Relaxed structures: P21/c MoO2(010) on R-3 Te4O9(0001)

3 cells of MoO2(010) on 1 of Te4O9(0001), with [102] along [11-20]; the film is strained by −2.7% and −4.8% in the plane and +4.5% along its normal. The learned potential PET-MAD placed the film on the substrate, for up to three pairs of terminations. DFT then relaxed up to 6 Å on each side of the interface, with the rest of the substrate held and the rest of the film rigid, and the same atoms of each slab alone.

The interface (30 Mo, 132 O and 32 Te atoms), relaxed in r2SCAN+rVV10:
194
Lattice="9.2981 0 0 -4.649 8.0524 0 0 0 46.08" pbc="T T F"
O 1.53 0.21 6.908
O 8.354 1.224 6.912
O 4.066 6.623 6.91
Te 3.478 0.423 7.185
Te 7.194 2.804 7.189
Te 3.279 4.831 7.186
O -0.548 3.93 7.316
O 1.523 5.611 7.312
O -0.976 6.564 7.315
O 5.541 0.715 7.701
O 2.498 2.897 7.697
O 5.911 4.444 7.701
Te 0.001 0.003 8.031
Te 0.001 5.372 8.522
O 3.242 0.77 9.045
O 7.009 2.426 9.049
O 3.695 4.864 9.045
O 0.484 1.473 9.235
O -3.614 6.903 9.233
O 3.138 7.741 9.239
Te 6.106 0.572 9.518
Te 2.091 2.484 9.515
Te 5.755 5.006 9.518
O 0.901 4.12 9.653
O -1.53 5.22 9.656
O 0.635 6.774 9.657
O 4.01 1.288 11.802
O 6.178 2.829 11.802
O 3.759 3.936 11.802
Te -1.124 3.078 11.968
Te 2.545 5.54 11.968
Te -1.421 7.487 11.968
O 1.516 0.257 12.174
O 8.317 1.185 12.174
O 4.113 6.611 12.174
O 0.93 3.285 12.471
O -2.269 5.605 12.471
O 1.339 7.215 12.471
Te 4.649 2.684 12.918
Te 0 0 13.355
O -1.339 3.522 13.802
O 2.269 5.132 13.802
O -0.93 7.451 13.802
O 5.63 1.499 14.1
O 3.132 2.427 14.1
O 5.185 4.126 14.1
Te 1.421 3.25 14.305
Te -2.545 5.197 14.305
Te 1.124 7.658 14.305
O 0.639 1.396 14.472
O -3.759 6.801 14.472
O 3.12 7.908 14.472
O -0.639 3.972 16.614
O 1.529 5.513 16.614
O -0.89 6.62 16.614
Te 2.545 0.172 16.781
Te 7.877 2.118 16.781
Te 3.525 5.762 16.781
O 4.113 1.242 16.986
O 6.165 2.941 16.986
O 3.668 3.869 16.986
O 7.029 0.236 17.284
O 1.339 1.847 17.284
O 5.579 5.969 17.284
Te 0 5.368 17.731
Te 4.649 2.684 18.168
O -0.93 2.083 18.614
O 3.31 6.206 18.614
O -2.38 7.816 18.614
O 0.981 4.183 18.912
O -1.517 5.111 18.912
O 0.536 6.81 18.912
Te 1.124 2.29 19.118
Te -3.228 5.934 19.118
Te 2.104 7.881 19.118
O 5.539 1.433 19.284
O 3.12 2.539 19.284
O 5.288 4.08 19.284
O 1.55 0.146 21.454
O 8.419 1.261 21.454
O 4.016 6.664 21.463
Te 3.558 0.35 21.603
Te 7.228 2.889 21.592
Te 3.208 4.809 21.575
O -0.473 3.9 21.883
O 1.524 5.66 21.862
O -0.999 6.515 21.883
O 5.607 0.513 22.083
O 2.323 2.958 22.068
O 6.094 4.605 22.056
Te 0.018 0.014 22.577
Te 0.027 5.358 23.073
O 3.393 0.912 23.411
O 6.805 2.472 23.397
O 3.787 4.671 23.374
O 0.592 1.437 23.781
O -3.68 6.886 23.799
O 3.165 7.835 23.801
Te 6.066 0.556 23.924
Te 2.142 2.559 23.915
Te 5.825 4.974 23.899
O 0.957 4.14 24.211
O -1.497 5.163 24.19
O 0.63 6.784 24.161
O 7.914 1.789 26.191
O 3.326 4.642 26.245
O -1.387 7.28 26.206
O 5.678 3.213 26.25
O 1.517 1.379 26.723
O 1.534 6.83 26.802
Mo -0.247 1.213 27.479
Mo -0.205 6.587 27.484
Mo 4.431 3.735 27.625
Mo 2.296 5.258 27.624
Mo -2.373 7.957 27.648
Mo 6.774 2.482 27.653
O 0.479 4.863 28.309
O -4.17 7.545 28.335
O 5.051 2.044 28.433
O 7.316 0.782 28.477
O 2.675 3.454 28.459
O -1.95 6.173 28.468
O 0.34 2.14 29.032
O -1.841 3.605 29.035
O 5.058 4.827 29.007
O 2.862 6.238 29.135
O 0.337 7.44 29.123
O 2.825 0.866 29.166
Mo -0.027 3.8 30.042
Mo 4.627 1.071 30.116
Mo 2.009 2.52 30.108
Mo -2.592 5.23 30.072
Mo 4.656 6.487 30.067
Mo 2.031 7.875 30.109
O 8.483 0.061 31.003
O 3.816 2.735 31.001
O -0.806 5.432 30.997
O 6.282 1.464 31.117
O 1.623 4.172 31.094
O -3.004 6.869 31.101
O 3.956 0.15 31.623
O 1.505 1.405 31.65
O -0.705 2.824 31.559
O 6.159 4.077 31.629
O 3.959 5.508 31.565
O 1.512 6.763 31.66
Mo -0.29 1.167 32.578
Mo 6.969 2.482 32.639
Mo 4.359 3.851 32.578
Mo 2.32 5.167 32.639
Mo -0.29 6.535 32.578
Mo -2.329 7.851 32.639
O 5.181 2.275 33.604
O 0.532 4.959 33.604
O -4.117 7.643 33.604
O 7.404 0.859 33.691
O 2.755 3.543 33.691
O -1.894 6.227 33.691
O 0.41 2.194 34.097
O 5.059 4.878 34.097
O 0.41 7.562 34.097
O 2.853 0.922 34.206
O -1.796 3.606 34.206
O 2.853 6.29 34.206
Mo 4.643 1.147 35.094
Mo -0.006 3.831 35.094
Mo 4.643 6.515 35.094
Mo 2.046 2.537 35.15
Mo -2.603 5.221 35.15
Mo 2.046 7.905 35.15
O 8.481 0.069 36.17
O 6.273 1.479 36.23
O 3.832 2.753 36.17
O 1.624 4.163 36.23
O -0.817 5.437 36.17
O -3.025 6.847 36.23
O 3.981 0.188 36.738
O -0.668 2.872 36.738
O 3.981 5.556 36.738
O 1.563 1.474 36.82
O 6.212 4.158 36.82
O 1.563 6.842 36.82
Mo -0.235 1.139 37.591
Mo 4.414 3.823 37.591
Mo -0.235 6.507 37.591
Mo 6.922 2.465 37.66
Mo 2.273 5.149 37.66
Mo -2.376 7.833 37.66
O 5.382 2.679 38.776
O 0.733 5.363 38.776
O -3.916 8.047 38.776
O 7.957 1.692 39.042
O 3.308 4.376 39.042
O -1.341 7.06 39.042

The strained slab of P21/c MoO2(010) alone (30 Mo and 60 O atoms), relaxed in r2SCAN+rVV10:
90
Lattice="9.2981 0 0 -4.649 8.0524 0 0 0 25.92" pbc="T T F"
O 1.255 0.784 6.697
O -1.108 2.141 6.692
O 5.903 3.466 6.697
O 3.54 4.825 6.692
O 1.256 6.153 6.697
O -1.109 7.509 6.692
Mo -0.151 1.079 7.972
Mo 6.873 2.49 8.039
Mo 4.498 3.762 7.972
Mo 2.225 5.175 8.04
Mo -0.151 6.447 7.972
Mo -2.425 7.859 8.039
O 5.066 1.974 8.609
O 0.417 4.658 8.609
O -4.231 7.342 8.609
O 7.328 0.679 8.665
O 2.679 3.362 8.665
O -1.97 6.046 8.665
O 0.411 2.05 9.425
O 5.06 4.734 9.425
O 0.41 7.418 9.425
O 2.825 0.847 9.479
O -1.824 3.531 9.478
O 2.825 6.215 9.479
Mo 4.683 1.085 10.418
Mo 0.034 3.769 10.418
Mo 4.683 6.453 10.418
Mo 2.074 2.511 10.461
Mo -2.575 5.195 10.461
Mo 2.074 7.879 10.461
O 8.534 0.062 11.316
O 3.885 2.746 11.316
O -0.764 5.43 11.316
O 6.333 1.496 11.421
O 1.684 4.18 11.421
O -2.965 6.864 11.421
O 3.997 0.144 11.919
O -0.652 2.829 11.919
O 3.997 5.513 11.919
O 1.553 1.414 11.995
O 6.202 4.098 11.995
O 1.553 6.783 11.995
Mo -0.25 1.167 12.92
Mo 4.399 3.851 12.92
Mo -0.25 6.535 12.92
Mo 7.009 2.482 12.981
Mo 2.36 5.166 12.981
Mo -2.289 7.85 12.981
O 5.221 2.275 13.947
O 0.572 4.959 13.947
O -4.077 7.643 13.947
O 7.443 0.859 14.034
O 2.794 3.543 14.034
O -1.855 6.227 14.034
O 0.45 2.193 14.44
O 5.099 4.877 14.44
O 0.45 7.562 14.44
O 2.893 0.922 14.548
O -1.756 3.606 14.548
O 2.893 6.29 14.548
Mo 4.683 1.146 15.436
Mo 0.034 3.83 15.436
Mo 4.683 6.515 15.436
Mo 2.086 2.537 15.493
Mo -2.563 5.221 15.493
Mo 2.086 7.905 15.493
O 8.52 0.069 16.513
O 3.872 2.753 16.513
O -0.778 5.437 16.513
O 6.313 1.478 16.572
O 1.664 4.162 16.572
O -2.985 6.847 16.572
O 4.021 0.188 17.081
O -0.628 2.872 17.081
O 4.021 5.556 17.081
O 1.602 1.474 17.163
O 6.251 4.158 17.163
O 1.602 6.842 17.163
Mo -0.196 1.139 17.934
Mo 4.453 3.823 17.934
Mo -0.196 6.507 17.934
Mo 6.962 2.465 18.003
Mo 2.313 5.149 18.003
Mo -2.336 7.833 18.003
O 5.421 2.678 19.118
O 0.772 5.362 19.118
O -3.877 8.046 19.118
O 7.997 1.691 19.384
O 3.348 4.375 19.384
O -1.301 7.059 19.384
